Relaxed structures: RhAl3

One point defect at a time was put into RhAl3: Al vacancy (8-fold site); Rh-on-Al antisite (8-fold site); Rh vacancy. The perfect cell has 32 atoms. Its lattice was held, and the atoms relaxed.

RhAl3 (P42/mnm), relaxed in r2SCAN:
{"group": "P4_2/mnm", "cell": {"a": 6.515, "c": 6.368}, "sites": [["Al", "4c", 0, 0.5, 0], ["Al", "8j", 0.1471, 0.8529, 0.2523], ["Rh", "4f", 0.1538, 0.1538, 0]]}

RhAl3 (P42/mnm), relaxed in PBEsol:
{"group": "P4_2/mnm", "cell": {"a": 6.489, "c": 6.397}, "sites": [["Al", "4c", 0, 0.5, 0], ["Al", "8j", 0.1489, 0.8511, 0.2502], ["Rh", "4f", 0.1532, 0.1532, 0]]}

A neutral Al vacancy (8-fold site) in RhAl3 (P42/mnm), 32-atom cell, relaxed in r2SCAN:
31
Lattice="6.5149 0 6.368 0 6.5149 6.368 -6.5149 0 6.368" pbc="T T T"
Al -3.262 0.007 3.198
Al 2.208 2.208 4.694
Al -0.936 1.023 4.823
Al -3.234 0.124 6.416
Al -0.048 3.213 6.443
Rh -1.077 5.438 6.424
Rh 1.009 1.009 6.485
Al 5.508 0.959 7.883
Al 0.959 5.508 7.883
Al 2.317 2.317 8.007
Al -2.383 4.132 8.025
Al -1.012 0.912 8.052
Al -3.539 0.223 9.225
Al -6.292 2.976 9.225
Rh -2.223 2.271 9.639
Rh 4.295 2.271 9.551
Al 0.007 3.253 9.566
Rh -4.244 4.292 9.639
Rh 2.271 4.295 9.551
Al 4.378 4.378 10.919
Al 2.287 2.287 11.113
Al -1.003 0.928 11.185
Al -2.283 4.232 11.153
Al -5.587 5.512 11.185
Al 1.023 5.579 11.191
Rh 0.986 0.986 12.699
Rh -0.999 5.515 12.7
Al 0.124 3.281 12.784
Al 3.213 6.467 12.811
Al -2.175 4.34 14.445
Al 0.912 5.503 14.42

A neutral Al vacancy (8-fold site) in RhAl3 (P42/mnm), 32-atom cell, relaxed in PBEsol:
31
Lattice="6.489 0 6.397 0 6.489 6.397 -6.489 0 6.397" pbc="T T T"
Al -3.239 0 3.209
Al -0.96 0.996 4.845
Al 2.227 2.227 4.754
Al -0.052 3.201 6.423
Rh -1.065 5.424 6.445
Al -3.222 0.141 6.486
Rh 0.995 0.995 6.486
Al 5.486 0.966 7.917
Al 0.966 5.486 7.917
Al 2.306 2.306 8.014
Al -2.399 4.09 8.014
Al -0.997 0.936 8.072
Al -3.488 0.191 9.345
Al -6.298 3.001 9.345
Rh 4.271 2.258 9.598
Al 0 3.25 9.606
Rh 2.258 4.271 9.598
Rh -2.219 2.265 9.672
Rh -4.224 4.27 9.672
Al 4.381 4.381 10.94
Al -1.006 0.946 11.246
Al 2.284 2.284 11.176
Al -2.275 4.214 11.228
Al -5.543 5.483 11.246
Al 0.996 5.529 11.242
Rh 0.975 0.975 12.748
Rh -0.99 5.499 12.788
Al 3.201 6.437 12.82
Al 0.141 3.267 12.883
Al -2.212 4.277 14.457
Al 0.936 5.492 14.469

A neutral Rh-on-Al antisite (8-fold site) in RhAl3 (P42/mnm), 32-atom cell, relaxed in r2SCAN:
32
Lattice="6.5149 0 6.368 0 6.5149 6.368 -6.5149 0 6.368" pbc="T T T"
Al 2.237 2.237 4.545
Al -0.966 1.122 4.847
Rh 1.062 1.062 6.411
Al -3.272 0.192 6.451
Rh -1.052 5.463 6.456
Al -0.025 3.335 7.252
Al -2.703 3.812 7.499
Al -1.032 0.95 7.829
Al 5.784 1.08 7.785
Al 1.08 5.784 7.785
Rh -4.532 1.983 7.906
Al 2.333 2.333 7.979
Al -3.443 0.151 9.332
Al -6.364 3.072 9.332
Rh 4.313 2.257 9.437
Rh 2.257 4.313 9.437
Rh -2.153 2.294 9.479
Rh -4.221 4.362 9.479
Al 2.696 0.259 10.068
Al 0.259 2.696 10.068
Al -2.138 4.377 10.825
Al 4.434 4.434 10.831
Al -1.366 0.79 11.191
Al -5.725 5.149 11.191
Al 1.122 5.549 11.215
Al 2.651 2.651 11.508
Rh 0.956 0.956 11.946
Rh -0.994 5.52 12.613
Al 0.192 3.243 12.819
Al 3.335 6.49 13.62
Al 0.95 5.483 14.197
Al -2.192 4.322 14.33

A neutral Rh-on-Al antisite (8-fold site) in RhAl3 (P42/mnm), 32-atom cell, relaxed in PBEsol:
32
Lattice="6.489 0 6.397 0 6.489 6.397 -6.489 0 6.397" pbc="T T T"
Al 2.286 2.286 4.696
Al -0.987 1.064 4.862
Rh 1.043 1.043 6.438
Al -3.285 0.148 6.506
Rh -1.045 5.444 6.455
Al -0.029 3.253 6.864
Al -2.638 3.851 7.634
Al -1.043 0.97 7.927
Al 5.676 1.023 7.869
Rh -4.456 2.033 7.9
Al 1.023 5.676 7.869
Al 2.294 2.294 8.084
Al -3.495 0.197 9.405
Al -6.292 2.994 9.405
Rh 4.305 2.28 9.535
Rh 2.28 4.305 9.535
Rh -2.174 2.302 9.58
Rh -4.187 4.314 9.58
Al 2.73 0.263 10.073
Al 0.263 2.73 10.073
Al -2.086 4.403 10.888
Al 4.437 4.437 10.865
Al -1.316 0.824 11.232
Al -5.665 5.173 11.232
Al 1.064 5.502 11.259
Al 2.652 2.652 11.618
Rh 0.962 0.962 12.036
Rh -0.984 5.505 12.732
Al 0.148 3.204 12.903
Al 3.253 6.46 13.261
Al 0.97 5.446 14.324
Al -2.193 4.296 14.416

A neutral Rh vacancy in RhAl3 (P42/mnm), 32-atom cell, relaxed in r2SCAN:
{"group": "Imm2", "cell": {"a": 9.213, "b": 12.736, "c": 9.213}, "sites": [["Al", "4c", 0.2455, 0, 0.7524], ["Al", "4c", 0.2488, 0.5, 0.7397], ["Al", "4d", 0, 0.1154, 0.6686], ["Al", "4d", 0, 0.1308, 0.3465], ["Al", "4d", 0, 0.3655, 0.6583], ["Al", "4d", 0, 0.384, 0.365], ["Al", "8e", 0.1494, 0.1165, 0.9835], ["Al", "8e", 0.154, 0.3803, 0.9974], ["Al", "8e", 0.2473, 0.2336, 0.7533], ["Rh", "2a", 0, 0, 0.1509], ["Rh", "2b", 0, 0.5, 0.1512], ["Rh", "2b", 0, 0.5, 0.8428], ["Rh", "8e", 0.1541, 0.2469, 0.5026]]}

A neutral Rh vacancy in RhAl3 (P42/mnm), 32-atom cell, relaxed in PBEsol:
{"group": "Imm2", "cell": {"a": 9.177, "b": 12.794, "c": 9.177}, "sites": [["Al", "4c", 0.2453, 0, 0.7524], ["Al", "4c", 0.2473, 0.5, 0.7369], ["Al", "4d", 0, 0.1165, 0.6691], ["Al", "4d", 0, 0.1274, 0.3491], ["Al", "4d", 0, 0.3644, 0.661], ["Al", "4d", 0, 0.3833, 0.3645], ["Al", "8e", 0.1492, 0.1181, 0.9835], ["Al", "8e", 0.1538, 0.3798, 0.9973], ["Al", "8e", 0.2499, 0.238, 0.7523], ["Rh", "2a", 0, 0, 0.1489], ["Rh", "2b", 0, 0.5, 0.1517], ["Rh", "2b", 0, 0.5, 0.8436], ["Rh", "8e", 0.153, 0.247, 0.5027]]}
